Relaxed crystal structures

Ge2Sb2Te5 (P-3m1), relaxed in r2SCAN+D4:
{"group": "P-3m1", "cell": {"a": 4.248, "c": 17.3}, "sites": [["Te", "1a", 0, 0, 0], ["Ge", "2d", "1/3", "2/3", 0.0989], ["Te", "2d", "2/3", "1/3", 0.1955], ["Sb", "2c", 0, 0, 0.3123], ["Te", "2d", "1/3", "2/3", 0.4109]]}

Ge2Sb2Te5 (P-3m1), relaxed in r2SCAN+D4:
{"group": "P-3m1", "cell": {"a": 4.218, "c": 17.947}, "sites": [["Te", "1a", 0, 0, 0], ["Sb", "2d", "1/3", "2/3", 0.1122], ["Te", "2d", "2/3", "1/3", 0.2088], ["Ge", "2c", 0, 0, 0.3343], ["Te", "2d", "1/3", "2/3", 0.4124]]}

Bi2Ge2Te5 (P-3m1), relaxed in r2SCAN+D4:
{"group": "P-3m1", "cell": {"a": 4.274, "c": 18.064}, "sites": [["Te", "1a", 0, 0, 0], ["Bi", "2d", "1/3", "2/3", 0.1165], ["Te", "2d", "2/3", "1/3", 0.2153], ["Ge", "2c", 0, 0, 0.3387], ["Te", "2d", "1/3", "2/3", 0.4148]]}

Ge2As2Te5 (P-3m1), relaxed in r2SCAN+D4:
{"group": "P-3m1", "cell": {"a": 4.093, "c": 17.624}, "sites": [["Te", "1a", 0, 0, 0], ["As", "2d", "1/3", "2/3", 0.1033], ["Te", "2d", "2/3", "1/3", 0.1924], ["Ge", "2c", 0, 0, 0.3242], ["Te", "2d", "1/3", "2/3", 0.407]]}

Bi2Ge2Te3Se2 (P-3m1), relaxed in r2SCAN+D4:
{"group": "P-3m1", "cell": {"a": 4.223, "c": 16.916}, "sites": [["Te", "1a", 0, 0, 0], ["Ge", "2d", "1/3", "2/3", 0.102], ["Te", "2d", "2/3", "1/3", 0.2016], ["Bi", "2c", 0, 0, 0.3294], ["Se", "2d", "1/3", "2/3", 0.418]]}

Ge2SbAsTe5 (P3m1), relaxed in r2SCAN+D4:
{"group": "P3m1", "cell": {"a": 4.182, "c": 17.051}, "sites": [["Te", "1a", 0, 0, 0], ["Ge", "1b", "1/3", "2/3", 0.1009], ["Te", "1c", "2/3", "1/3", 0.2009], ["Sb", "1a", 0, 0, 0.3208], ["Te", "1b", "1/3", "2/3", 0.4228], ["Te", "1c", "2/3", "1/3", 0.6026], ["As", "1a", 0, 0, 0.6909], ["Te", "1b", "1/3", "2/3", 0.7987], ["Ge", "1c", "2/3", "1/3", 0.8969]]}

Ge2Sb2Te4Se (P3m1), relaxed in r2SCAN+D4:
{"group": "P3m1", "cell": {"a": 4.205, "c": 16.972}, "sites": [["Te", "1a", 0, 0, 0], ["Ge", "1b", "1/3", "2/3", 0.104], ["Te", "1c", "2/3", "1/3", 0.2015], ["Sb", "1a", 0, 0, 0.3238], ["Te", "1b", "1/3", "2/3", 0.4245], ["Se", "1c", "2/3", "1/3", 0.594], ["Sb", "1a", 0, 0, 0.6795], ["Te", "1b", "1/3", "2/3", 0.7979], ["Ge", "1c", "2/3", "1/3", 0.8998]]}

Ge2Sb2Te5 (P-3m1), relaxed in r2SCAN+rVV10:
{"group": "P-3m1", "cell": {"a": 4.245, "c": 17.227}, "sites": [["Te", "1a", 0, 0, 0], ["Ge", "2d", "1/3", "2/3", 0.0992], ["Te", "2d", "2/3", "1/3", 0.1961], ["Sb", "2c", 0, 0, 0.3133], ["Te", "2d", "1/3", "2/3", 0.4125]]}
